Relaxed point defects in MgHg4Te5 (I-4m2)

Each is one defect in a periodic cell, named by the atoms that it adds and removes. Nearby atoms may have rearranged, and its site needn't be the most stable one. Unless it was free, the lattice is the bulk crystal's, which may come from another functional.

One interstitial Cu atom (CuHg32Mg8Te40), relaxed in r2SCAN+rVV10 with the lattice free:
81
Lattice="-9.2106 0 0 0 -9.2275 -0.0415 0.0001 0.1463 32.5052" pbc="T T T"
Te -9.015 -6.996 1.401
Te -4.797 -6.996 1.401
Te -4.406 -2.413 1.593
Te -0.194 -2.413 1.593
Hg -2.3 -7.247 2.501
Cu -2.3 -3.166 2.803
Hg -6.906 -2.633 2.813
Hg -6.906 -6.968 3.426
Te -2.3 -4.844 4.748
Te -6.906 -0.203 4.736
Te -6.906 -4.59 4.858
Hg -2.3 -1.822 5.024
Te -2.3 -8.239 5.129
Hg -8.969 -8.89 6.496
Hg -4.842 -8.89 6.496
Hg -4.543 -4.499 6.46
Hg -0.058 -4.499 6.46
Te -4.511 -2.124 8.01
Te -0.089 -2.124 8.01
Te -9.075 -6.706 8.231
Te -4.736 -6.706 8.231
Hg -6.906 -2.283 9.471
Hg -2.3 -6.928 9.584
Hg -2.3 -2.208 9.841
Hg -6.906 -6.744 10.135
Te -2.3 -4.581 11.312
Te -6.906 -0.019 11.349
Te -2.3 -9.116 11.369
Te -6.906 -4.325 11.454
Hg -9.173 -9.112 12.981
Hg -4.638 -9.112 12.981
Hg -4.529 -4.446 13.024
Hg -0.072 -4.446 13.024
Te -9.198 -6.801 14.613
Te -4.613 -6.801 14.613
Te -4.583 -2.175 14.696
Te -0.018 -2.175 14.696
Mg -6.906 -6.813 16.199
Mg -2.3 -6.829 16.175
Mg -6.906 -2.218 16.231
Mg -2.3 -2.185 16.281
Te -6.906 -9.133 17.74
Te -2.3 -9.104 17.776
Te -6.906 -4.523 17.778
Te -2.3 -4.536 17.762
Hg -9.193 -9.132 19.415
Hg -4.618 -9.132 19.415
Hg -4.595 -4.525 19.427
Hg -0.006 -4.525 19.427
Te -9.182 -6.833 21.052
Te -4.629 -6.833 21.052
Te -4.582 -2.225 21.067
Te -0.019 -2.225 21.067
Hg -2.3 -6.857 22.627
Hg -6.906 -6.832 22.739
Hg -6.906 -2.25 22.656
Hg -2.3 -2.235 22.754
Te -2.3 -4.58 24.322
Te -6.906 -4.522 24.346
Te -6.906 0.044 24.334
Te -2.3 0.092 24.348
Hg -4.591 -4.56 25.969
Hg -0.01 -4.56 25.969
Hg -9.201 0.088 25.971
Hg -4.61 0.088 25.971
Te -9.151 -6.866 27.606
Te -4.66 -6.866 27.606
Te -4.545 -2.239 27.586
Te -0.055 -2.239 27.586
Hg -2.3 -6.893 29.11
Hg -6.906 -2.287 29.074
Hg -2.3 -2.247 29.326
Hg -6.906 -6.905 29.366
Te -2.3 -4.615 30.857
Te -6.906 -4.507 30.866
Te -6.906 -0.072 30.901
Te -2.3 0.088 30.921
Mg -4.596 -4.487 32.407
Mg -0.005 -4.487 32.407
Mg -9.2 0.006 32.461
Mg -4.611 0.006 32.461

One interstitial Li atom (Hg32LiMg8Te40), relaxed in r2SCAN+rVV10 with the lattice free:
81
Lattice="-9.2385 0 0 0 -9.2594 0 0 0 32.4565" pbc="T T T"
Mg -4.611 -4.632 0.006
Te -4.611 -7.006 1.544
Te -9.23 -6.95 1.456
Te -9.23 -2.314 1.456
Te -4.611 -2.258 1.544
Hg -7.017 -6.94 3.201
Hg -2.205 -6.94 3.201
Hg -7.017 -2.324 3.201
Hg -2.205 -2.324 3.201
Li -4.611 -0.002 3.305
Te -6.853 -4.632 4.797
Te -2.37 -4.632 4.797
Te -6.991 -0.002 4.86
Te -2.231 -0.002 4.86
Hg -9.23 -4.632 6.286
Hg -4.611 -0.002 6.488
Hg -4.611 -4.632 6.589
Hg -9.23 -0.002 6.834
Te -4.611 -6.971 8.125
Te -9.23 -6.828 8.124
Te -9.23 -2.436 8.124
Te -4.611 -2.293 8.125
Hg -6.912 -6.943 9.79
Hg -2.31 -6.943 9.79
Hg -6.912 -2.321 9.79
Hg -2.31 -2.321 9.79
Te -6.905 -4.632 11.406
Te -2.317 -4.632 11.406
Te -6.954 -0.002 11.389
Te -2.268 -0.002 11.389
Hg -9.23 -4.632 13.011
Hg -4.611 -0.002 12.973
Hg -4.611 -4.632 13.078
Hg -9.23 -0.002 13.092
Te -4.611 -6.972 14.663
Te -9.23 -6.928 14.682
Te -9.23 -2.335 14.682
Te -4.611 -2.292 14.663
Mg -6.915 -6.947 16.232
Mg -2.307 -6.947 16.232
Mg -6.915 -2.317 16.232
Mg -2.307 -2.317 16.232
Te -6.905 -4.632 17.778
Te -2.317 -4.632 17.778
Te -6.926 -0.002 17.777
Te -2.296 -0.002 17.777
Hg -9.23 -4.632 19.402
Hg -9.23 -0.002 19.439
Hg -4.611 -0.002 19.413
Hg -4.611 -4.632 19.458
Te -9.23 -6.939 21.044
Te -9.23 -2.325 21.044
Te -4.611 -6.958 21.057
Te -4.611 -2.306 21.057
Hg -6.926 -6.956 22.677
Hg -2.296 -6.956 22.677
Hg -6.926 -2.308 22.677
Hg -2.296 -2.308 22.677
Te -6.916 -4.632 24.295
Te -2.306 -4.632 24.295
Te -6.938 -0.002 24.318
Te -2.284 -0.002 24.318
Hg -9.23 -4.632 25.9
Hg -4.611 -4.632 25.924
Hg -4.611 -0.002 25.908
Hg -9.23 -0.002 25.98
Te -9.23 -6.922 27.575
Te -4.611 -6.946 27.552
Te -9.23 -2.341 27.575
Te -4.611 -2.317 27.552
Hg -6.909 -6.924 29.176
Hg -2.313 -6.924 29.176
Hg -6.909 -2.34 29.176
Hg -2.313 -2.34 29.176
Te -6.933 -0.002 30.808
Te -2.289 -0.002 30.808
Te -6.89 -4.632 30.874
Te -2.332 -4.632 30.874
Mg -4.611 -0.002 32.301
Mg -9.23 -4.632 32.364
Mg -9.23 -0.002 32.358

One interstitial B atom (BHg32Mg8Te40), relaxed in r2SCAN+rVV10 with the lattice free:
81
Lattice="-9.2765 0.0006 -0.0956 0.0008 -9.189 -0.027 0.3379 0.0958 32.406" pbc="T T T"
Mg -4.742 -4.661 0.012
Mg -4.705 -0.063 -0.028
Te -0.286 -6.941 1.409
Te -0.062 -2.367 1.518
Te -4.701 -6.981 1.574
Te -4.74 -2.338 1.594
Hg -7.23 -6.919 2.814
Hg -2.364 -2.201 3.119
Hg -7.097 -2.097 3.175
Hg -2.414 -6.781 3.308
Te -7.043 -4.656 4.532
Te -7.403 -9.037 4.753
Te -2.391 -4.486 4.915
Te -2.288 0.005 4.894
Hg -4.859 -9.117 5.895
Hg 0.017 -5.122 6.215
Hg -4.858 -4.941 6.328
Hg -0.243 -0.258 6.917
Te -5.669 -2.357 7.338
Te -4.459 -7.086 8.039
Te -9.179 -6.955 8.193
Te -0.232 -2.498 8.608
Hg -3.644 -2.235 9.069
Hg -2.323 -5.939 9.476
Hg -6.762 -6.757 9.64
Hg -7.106 -1.951 9.846
B -1.831 -2.176 10.219
Te -6.431 -4.414 11.206
Te -1.722 -0.114 11.152
Te -6.47 -9.002 11.407
Te -1.768 -4.065 11.516
Hg -3.931 -0.029 12.841
Hg -8.888 -0.026 12.925
Hg -8.559 -4.482 12.993
Hg -4.234 -4.42 13.006
Te -4.193 -6.848 14.445
Te -8.9 -6.836 14.493
Te -8.873 -2.223 14.678
Te -4.273 -2.151 14.678
Mg -6.54 -6.825 16.009
Mg -1.958 -6.77 16.128
Mg -6.581 -2.151 16.241
Mg -1.967 -2.219 16.239
Te -6.544 -4.549 17.638
Te -1.936 -9.068 17.705
Te -6.564 -9.026 17.711
Te -1.959 -4.528 17.757
Hg -8.927 -9.074 19.301
Hg -8.873 -4.532 19.252
Hg -4.239 -9.079 19.356
Hg -4.297 -4.532 19.384
Te -8.952 -6.79 20.942
Te -8.921 -2.226 20.902
Te -4.282 -6.812 21.028
Te -4.305 -2.211 20.989
Hg -6.651 -6.824 22.568
Hg -6.647 -2.193 22.588
Hg -1.977 -2.23 22.592
Hg -1.982 -6.783 22.686
Te -6.665 -9.108 24.223
Te -6.651 -4.516 24.204
Te -1.994 -4.485 24.302
Te -1.982 0.056 24.277
Hg -8.951 -4.518 25.836
Hg -4.328 0.074 25.836
Hg -4.362 -4.531 25.852
Hg -8.991 0.061 25.875
Te -4.343 -6.832 27.485
Te -8.972 -2.239 27.509
Te -4.404 -2.225 27.486
Te 0.274 -6.819 27.576
Hg -6.671 -6.825 29.068
Hg -2.098 -2.241 29.074
Hg -2.069 -6.803 29.17
Hg -6.672 -2.214 29.177
Te -6.67 -4.552 30.789
Te -2.124 -4.498 30.81
Te -2.094 0.033 30.785
Te -6.681 0.092 30.818
Mg 0.218 -4.527 32.295
Mg 0.205 0.007 32.332

One interstitial Cl atom (ClHg32Mg8Te40), relaxed in r2SCAN+rVV10 with the lattice free:
81
Lattice="-9.2186 0.0504 0.0022 0.0503 -9.2679 0.0366 -0.0079 -0.129 32.5209" pbc="T T T"
Mg -4.633 -4.43 0.098
Cl -4.033 -2.02 0.217
Te -4.615 -7.005 1.418
Te -0.523 -2.249 1.493
Te -9.102 -6.87 1.555
Te -5.251 -3.249 2.768
Hg -2.316 -6.817 2.978
Hg -7.593 -1.638 3.039
Hg -6.802 -7.015 3.26
Hg -2.592 -2.489 3.72
Te -2.346 -9.188 4.781
Te -6.698 -4.649 4.844
Te -2.033 -4.887 5.024
Te -6.856 -9.169 5.068
Hg -0.106 -9.243 6.449
Hg -4.41 -5.033 6.495
Hg -4.409 -0.183 6.679
Hg -8.893 -4.592 6.813
Te -4.587 -2.567 8.095
Te -9.177 -7.006 8.243
Te -0.021 -2.224 8.163
Te -4.629 -7.135 8.299
Hg -6.879 -2.252 9.729
Hg -2.353 -2.406 9.813
Hg -2.275 -6.968 9.865
Hg -6.969 -7.06 10.001
Te -6.889 -4.612 11.379
Te -2.285 -0.069 11.409
Te -2.247 -4.675 11.476
Te -6.83 -0.091 11.523
Hg -4.606 -4.677 13.036
Hg -9.12 -4.659 13.105
Hg -9.214 -0.079 13.05
Hg -4.475 -0.052 13.172
Te -9.163 -6.993 14.695
Te -4.572 -6.954 14.734
Te -9.202 -2.352 14.736
Te -4.59 -2.396 14.736
Mg -6.883 -6.981 16.3
Mg -2.244 -6.975 16.269
Mg -2.288 -2.4 16.302
Mg -6.895 -2.343 16.3
Te -2.231 -9.3 17.804
Te -6.884 -4.661 17.844
Te -6.863 -9.285 17.857
Te -2.257 -4.698 17.862
Hg -4.523 -9.271 19.464
Hg 0.038 -9.316 19.507
Hg -4.581 -4.682 19.503
Hg -9.168 -4.638 19.527
Te -9.151 -6.958 21.137
Te -4.575 -6.991 21.122
Te -0.016 -2.351 21.105
Te -4.536 -2.318 21.055
Hg -6.862 -2.247 22.614
Hg -2.255 -6.976 22.727
Hg -6.858 -7.021 22.814
Hg -2.301 -2.353 22.807
Te -6.832 -4.585 24.252
Te -6.859 -9.316 24.425
Te -2.248 -9.27 24.406
Te -2.315 -4.681 24.382
Hg -9.126 -4.534 25.839
Hg -4.65 -4.616 26.03
Hg -4.541 -9.292 26.057
Hg 0.036 -9.328 26.076
Te -9.036 -6.847 27.516
Te -4.658 -6.939 27.638
Te -0.026 -2.394 27.613
Te -4.521 -2.33 27.669
Hg -2.188 -6.802 28.929
Hg -6.897 -2.321 29.143
Hg -6.918 -6.907 29.418
Hg -2.242 -2.444 29.44
Te -2.147 -9.129 30.629
Te -6.973 -9.306 30.915
Te -2.314 -4.802 30.953
Te -6.899 -4.549 30.975
Mg -4.482 -9.22 32.088
Mg -0.09 -9.324 32.457
Mg 0.009 -4.716 32.501

One interstitial N atom (Hg32Mg8NTe40, net moment 1 μB), relaxed in r2SCAN+rVV10 with the lattice free:
81
Lattice="-9.2272 0 0 0 -9.1906 0.0145 0 -0.0514 32.5389" pbc="T T T"
Mg -9.223 -9.159 0.014
N -4.609 -2.221 0.399
Te -4.609 -6.791 1.263
Te -9.223 -6.895 1.607
Te -9.223 -2.324 1.567
Te -4.609 -1.703 2.338
Hg -6.746 -7.088 3.02
Hg -2.472 -7.088 3.02
Hg -7.164 -2.551 3.485
Hg -2.054 -2.551 3.485
Te -6.933 -4.88 4.928
Te -2.284 -4.88 4.928
Te -6.958 -0.034 4.863
Te -2.259 -0.034 4.863
Hg -4.609 -0.018 6.443
Hg -4.609 -4.495 6.483
Hg -9.223 -9.022 6.565
Hg -9.223 -4.716 6.596
Te -9.223 -2.295 8.049
Te -4.609 -6.899 8.096
Te -4.609 -2.278 8.158
Te -9.223 -6.908 8.347
Hg -6.974 -2.397 9.736
Hg -2.244 -2.397 9.736
Hg -6.792 -7.01 9.842
Hg -2.425 -7.01 9.842
Te -6.904 -4.656 11.415
Te -2.314 -4.656 11.415
Te -6.908 -0.112 11.429
Te -2.31 -0.112 11.429
Hg -9.223 -4.642 13.028
Hg -9.223 -9.208 13.062
Hg -4.609 -4.587 13.062
Hg -4.609 -0.072 13.07
Te -9.223 -6.923 14.711
Te -4.609 -6.926 14.684
Te -9.223 -2.342 14.683
Te -4.609 -2.34 14.757
Mg -6.904 -6.939 16.262
Mg -2.314 -6.939 16.262
Mg -6.943 -2.35 16.276
Mg -2.275 -2.35 16.276
Te -6.92 -4.647 17.837
Te -2.298 -4.647 17.837
Te -6.928 -0.041 17.82
Te -2.29 -0.041 17.82
Hg -4.609 -0.07 19.447
Hg -9.223 -9.204 19.507
Hg -9.223 -4.67 19.493
Hg -4.609 -4.609 19.481
Te -4.609 -6.939 21.079
Te -9.223 -2.34 21.098
Te -4.609 -2.329 21.127
Te -9.223 -6.932 21.164
Hg -6.936 -2.328 22.746
Hg -2.282 -2.328 22.746
Hg -6.872 -6.934 22.751
Hg -2.346 -6.934 22.751
Te -6.905 -9.222 24.4
Te -2.313 -9.222 24.4
Te -6.885 -4.63 24.379
Te -2.333 -4.63 24.379
Hg -9.223 -4.682 25.947
Hg -9.223 -9.166 26.017
Hg -4.609 -0.098 26.038
Hg -4.609 -4.581 26.072
Te -4.609 -6.934 27.645
Te -9.223 -2.341 27.553
Te -9.223 -6.901 27.676
Te -4.609 -2.328 27.739
Hg -6.892 -6.899 29.29
Hg -2.326 -6.899 29.29
Hg -7.015 -2.332 29.277
Hg -2.203 -2.332 29.277
Te -6.977 -9.212 30.922
Te -2.241 -9.212 30.922
Te -6.933 -4.611 30.949
Te -2.285 -4.611 30.949
Mg -4.609 -0.325 32.315
Mg -9.223 -4.691 32.514
Mg -4.609 -4.228 32.462
